Relaxed surfaces of Ba3Cr2MoO9 (P63/mmc)

Miller indices refer to the conventional cell with roughly a = 5.8 Å, c = 14.2 Å. A slab's termination, or an adsorbate's site, needn't be the most stable one. Unless it was free, the lattice is the bulk crystal's, which may come from another functional.

A (11-20) slab with H added as an adsorbate (24 Ba, 16 Cr, 1 H, 8 Mo and 72 O atoms, net moment 1 μB), relaxed in RPBE with the first 64 atoms held:
121
Lattice="10.0167 0 0 0 14.1565 0 0 0 27.2832" pbc="T T F"
O 0.826 1.197 6.878
O 7.511 3.539 6.887
O 0.827 5.881 6.878
O 9.19 8.275 6.878
O 2.505 10.617 6.887
O 9.19 12.959 6.878
Ba 9.875 3.539 7.922
Ba 0.141 10.617 7.922
Mo 0 0 7.962
O 5.199 3.539 8.022
Mo 0 7.078 7.962
O 4.817 10.617 8.022
O 8.341 1.091 8.106
O 8.341 5.987 8.107
O 1.676 8.17 8.107
O 1.676 13.065 8.106
Ba 3.202 1.368 8.196
Cr 6.77 2.347 8.154
Cr 6.77 4.731 8.155
Ba 3.203 5.711 8.196
Ba 6.814 8.446 8.196
Cr 3.247 9.425 8.155
Cr 3.247 11.809 8.154
Ba 6.814 12.789 8.196
O 5.8 1.075 9.407
O 5.8 6.003 9.408
O 4.217 8.153 9.408
O 4.217 13.081 9.407
O 7.421 3.539 9.475
O 2.596 10.618 9.475
O 0.811 1.111 9.578
O 2.39 3.539 9.569
O 0.811 5.968 9.578
O 9.205 8.189 9.578
O 7.626 10.617 9.569
O 9.205 13.046 9.578
Mo 5.008 0 10.893
O 3.396 1.13 10.894
Ba 8.423 1.326 10.945
Cr 1.663 2.283 10.947
Cr 1.663 4.796 10.947
Ba 8.423 5.753 10.945
O 3.396 5.948 10.894
Mo 5.008 7.078 10.894
O 6.62 8.209 10.894
Ba 1.593 8.404 10.945
Cr 8.354 9.361 10.947
Cr 8.354 11.874 10.947
Ba 1.593 12.831 10.945
O 6.62 13.026 10.894
O 0.173 3.539 10.973
Ba 5.006 3.539 10.981
Ba 5.011 10.617 10.981
O 9.843 10.617 10.973
O 2.456 3.539 12.227
O 7.561 10.617 12.227
O 5.833 1.124 12.254
O 5.833 5.954 12.254
O 4.183 8.202 12.254
O 4.183 13.032 12.254
O 0.825 1.124 12.529
O 0.825 5.954 12.529
O 9.192 8.202 12.529
O 9.192 13.032 12.529
O 7.48 3.539 12.556
O 2.544 10.615 12.565
Ba 3.407 1.33 13.84
Cr 6.679 2.274 13.833
Ba 0.01 3.534 13.806
O 5.188 3.538 13.8
Cr 6.677 4.794 13.83
Ba 3.414 5.752 13.833
Ba 6.588 8.406 13.848
Cr 3.341 9.359 13.841
O 4.829 10.612 13.809
Ba 10.016 10.634 13.81
Cr 3.341 11.873 13.847
Ba 6.602 12.836 13.844
Mo 10.015 0.003 13.892
O 8.4 1.125 13.894
O 8.404 5.947 13.884
Mo 10.001 7.092 13.878
O 1.608 8.2 13.897
O 1.613 13.033 13.906
O 5.813 1.117 15.196
O 7.395 3.537 15.217
O 5.813 5.952 15.205
O 4.197 8.189 15.217
O 2.616 10.613 15.219
O 4.203 13.035 15.215
O 7.598 10.591 15.315
O 0.774 1.094 15.364
O 2.507 3.586 15.384
O 0.784 5.979 15.414
O 9.225 8.139 15.366
O 9.228 13.079 15.402
Ba 8.207 1.332 16.613
Cr 1.727 4.767 16.578
Ba 8.193 5.712 16.59
Ba 1.801 8.461 16.592
Cr 8.252 9.416 16.647
Cr 8.256 11.804 16.622
Ba 1.789 12.797 16.624
O 3.323 1.046 16.671
Cr 1.674 2.215 16.666
Ba 4.909 3.525 16.718
O 3.312 6.006 16.684
O 6.68 8.147 16.69
O 6.685 13.058 16.673
O 0.19 3.571 16.807
Mo 4.992 7.074 16.835
O 9.825 10.597 16.763
Mo 4.986 14.143 16.826
Ba 5.152 10.618 16.866
O 5.811 1.203 17.893
O 5.805 5.853 17.903
O 4.183 8.275 17.927
O 7.514 10.592 17.904
O 4.195 12.938 17.928
O 2.521 3.525 18.044
H 2.031 3.553 18.878

A (11-20) slab with H added as an adsorbate (24 Ba, 16 Cr, 1 H, 8 Mo and 72 O atoms, net moment 1 μB), relaxed in RPBE with the first 64 atoms held:
121
Lattice="10.0167 0 0 0 14.1565 0 0 0 27.2832" pbc="T T F"
O 0.826 1.197 6.878
O 7.511 3.539 6.887
O 0.827 5.881 6.878
O 9.19 8.275 6.878
O 2.505 10.617 6.887
O 9.19 12.959 6.878
Ba 9.875 3.539 7.922
Ba 0.141 10.617 7.922
Mo 0 0 7.962
O 5.199 3.539 8.022
Mo 0 7.078 7.962
O 4.817 10.617 8.022
O 8.341 1.091 8.106
O 8.341 5.987 8.107
O 1.676 8.17 8.107
O 1.676 13.065 8.106
Ba 3.202 1.368 8.196
Cr 6.77 2.347 8.154
Cr 6.77 4.731 8.155
Ba 3.203 5.711 8.196
Ba 6.814 8.446 8.196
Cr 3.247 9.425 8.155
Cr 3.247 11.809 8.154
Ba 6.814 12.789 8.196
O 5.8 1.075 9.407
O 5.8 6.003 9.408
O 4.217 8.153 9.408
O 4.217 13.081 9.407
O 7.421 3.539 9.475
O 2.596 10.618 9.475
O 0.811 1.111 9.578
O 2.39 3.539 9.569
O 0.811 5.968 9.578
O 9.205 8.189 9.578
O 7.626 10.617 9.569
O 9.205 13.046 9.578
Mo 5.008 0 10.893
O 3.396 1.13 10.894
Ba 8.423 1.326 10.945
Cr 1.663 2.283 10.947
Cr 1.663 4.796 10.947
Ba 8.423 5.753 10.945
O 3.396 5.948 10.894
Mo 5.008 7.078 10.894
O 6.62 8.209 10.894
Ba 1.593 8.404 10.945
Cr 8.354 9.361 10.947
Cr 8.354 11.874 10.947
Ba 1.593 12.831 10.945
O 6.62 13.026 10.894
O 0.173 3.539 10.973
Ba 5.006 3.539 10.981
Ba 5.011 10.617 10.981
O 9.843 10.617 10.973
O 2.456 3.539 12.227
O 7.561 10.617 12.227
O 5.833 1.124 12.254
O 5.833 5.954 12.254
O 4.183 8.202 12.254
O 4.183 13.032 12.254
O 0.825 1.124 12.529
O 0.825 5.954 12.529
O 9.192 8.202 12.529
O 9.192 13.032 12.529
O 7.477 3.536 12.57
O 2.544 10.613 12.566
Ba 3.434 1.344 13.847
O 5.194 3.541 13.824
Ba 10.001 3.569 13.837
Ba 3.423 5.766 13.848
Ba 0.015 10.603 13.783
O 4.83 10.621 13.81
Cr 3.341 11.866 13.844
Ba 6.575 12.857 13.812
Mo 0.025 0.03 13.872
O 8.408 1.111 13.902
Cr 6.679 2.287 13.852
Cr 6.691 4.796 13.864
O 8.411 5.943 13.895
Mo 10.014 7.082 13.886
O 1.613 8.204 13.899
Ba 6.612 8.405 13.855
Cr 3.343 9.355 13.852
O 1.594 13.02 13.892
O 5.817 1.114 15.206
O 7.409 3.532 15.225
O 5.839 5.975 15.217
O 4.206 8.181 15.198
O 2.639 10.615 15.23
O 4.174 13.059 15.194
O 0.795 1.069 15.349
O 2.42 3.526 15.312
O 9.198 8.175 15.299
O 7.551 10.662 15.288
O 0.785 6.004 15.387
O 9.217 13.068 15.508
Cr 8.242 11.741 16.504
Ba 8.204 1.337 16.61
Cr 1.771 2.344 16.644
Cr 1.771 4.73 16.626
O 9.857 10.629 16.617
Ba 1.794 12.762 16.601
O 6.649 13.02 16.607
O 3.334 1.074 16.687
Ba 8.229 5.829 16.679
O 3.329 5.987 16.672
O 6.655 8.212 16.678
Ba 1.75 8.425 16.654
Cr 8.416 9.308 16.748
O 0.209 3.521 16.767
Mo 5.004 7.103 16.822
Mo 4.994 14.135 16.814
Ba 4.893 3.55 16.865
Ba 5.174 10.606 16.86
O 5.841 1.156 17.902
O 2.523 3.522 17.891
O 5.816 5.903 17.912
O 4.169 8.296 17.903
H 9.175 8.285 17.882
O 7.693 10.784 17.906
O 4.186 12.93 17.901

A (11-20) slab (24 Ba, 16 Cr, 8 Mo and 72 O atoms), relaxed in RPBE with the first 64 atoms held:
120
Lattice="10.0167 0 0 0 14.1565 0 0 0 27.2832" pbc="T T F"
O 0.826 1.197 6.878
O 7.511 3.539 6.887
O 0.827 5.881 6.878
O 9.19 8.275 6.878
O 2.505 10.617 6.887
O 9.19 12.959 6.878
Ba 9.875 3.539 7.922
Ba 0.141 10.617 7.922
Mo 0 0 7.962
O 5.199 3.539 8.022
Mo 0 7.078 7.962
O 4.817 10.617 8.022
O 8.341 1.091 8.106
O 8.341 5.987 8.107
O 1.676 8.17 8.107
O 1.676 13.065 8.106
Ba 3.202 1.368 8.196
Cr 6.77 2.347 8.154
Cr 6.77 4.731 8.155
Ba 3.203 5.711 8.196
Ba 6.814 8.446 8.196
Cr 3.247 9.425 8.155
Cr 3.247 11.809 8.154
Ba 6.814 12.789 8.196
O 5.8 1.075 9.407
O 5.8 6.003 9.408
O 4.217 8.153 9.408
O 4.217 13.081 9.407
O 7.421 3.539 9.475
O 2.596 10.618 9.475
O 0.811 1.111 9.578
O 2.39 3.539 9.569
O 0.811 5.968 9.578
O 9.205 8.189 9.578
O 7.626 10.617 9.569
O 9.205 13.046 9.578
Mo 5.008 0 10.893
O 3.396 1.13 10.894
Ba 8.423 1.326 10.945
Cr 1.663 2.283 10.947
Cr 1.663 4.796 10.947
Ba 8.423 5.753 10.945
O 3.396 5.948 10.894
Mo 5.008 7.078 10.894
O 6.62 8.209 10.894
Ba 1.593 8.404 10.945
Cr 8.354 9.361 10.947
Cr 8.354 11.874 10.947
Ba 1.593 12.831 10.945
O 6.62 13.026 10.894
O 0.173 3.539 10.973
Ba 5.006 3.539 10.981
Ba 5.011 10.617 10.981
O 9.843 10.617 10.973
O 2.456 3.539 12.227
O 7.561 10.617 12.227
O 5.833 1.124 12.254
O 5.833 5.954 12.254
O 4.183 8.202 12.254
O 4.183 13.032 12.254
O 0.825 1.124 12.529
O 0.825 5.954 12.529
O 9.192 8.202 12.529
O 9.192 13.032 12.529
O 7.465 3.539 12.557
O 2.552 10.617 12.557
Ba 3.415 1.325 13.838
Cr 6.671 2.283 13.837
Ba -0.001 3.539 13.803
O 5.182 3.539 13.811
Cr 6.671 4.795 13.837
Ba 3.414 5.753 13.838
Ba 6.602 8.404 13.839
Cr 3.346 9.361 13.837
Ba 0.002 10.618 13.802
O 4.835 10.617 13.81
Cr 3.346 11.873 13.837
Ba 6.602 12.831 13.838
Mo 0 0.001 13.89
O 8.405 1.13 13.89
O 8.405 5.948 13.89
Mo 0 7.079 13.89
O 1.612 8.208 13.89
O 1.612 13.027 13.89
O 5.82 1.11 15.206
O 7.399 3.539 15.215
O 5.82 5.967 15.206
O 4.198 8.189 15.206
O 2.619 10.617 15.215
O 4.198 13.046 15.206
O 2.414 3.538 15.31
O 7.604 10.616 15.31
O 0.792 1.075 15.375
O 0.791 6.004 15.378
O 9.225 8.154 15.375
O 9.225 13.082 15.378
Ba 8.211 1.367 16.587
Cr 1.763 2.347 16.631
Cr 1.763 4.73 16.63
Ba 8.211 5.71 16.587
Ba 1.807 8.444 16.587
Cr 8.256 9.425 16.631
Cr 8.256 11.809 16.629
Ba 1.806 12.788 16.587
O 3.333 1.09 16.678
O 3.333 5.986 16.677
O 6.686 8.169 16.678
O 6.685 13.064 16.678
Mo 5.009 -0.001 16.822
O 0.192 3.538 16.763
Mo 5.01 7.077 16.822
O 9.826 10.617 16.761
Ba 4.869 3.538 16.859
Ba 5.151 10.617 16.862
O 5.836 1.196 17.906
O 2.505 3.538 17.897
O 5.836 5.881 17.906
O 4.184 8.275 17.906
O 7.515 10.616 17.898
O 4.183 12.958 17.907
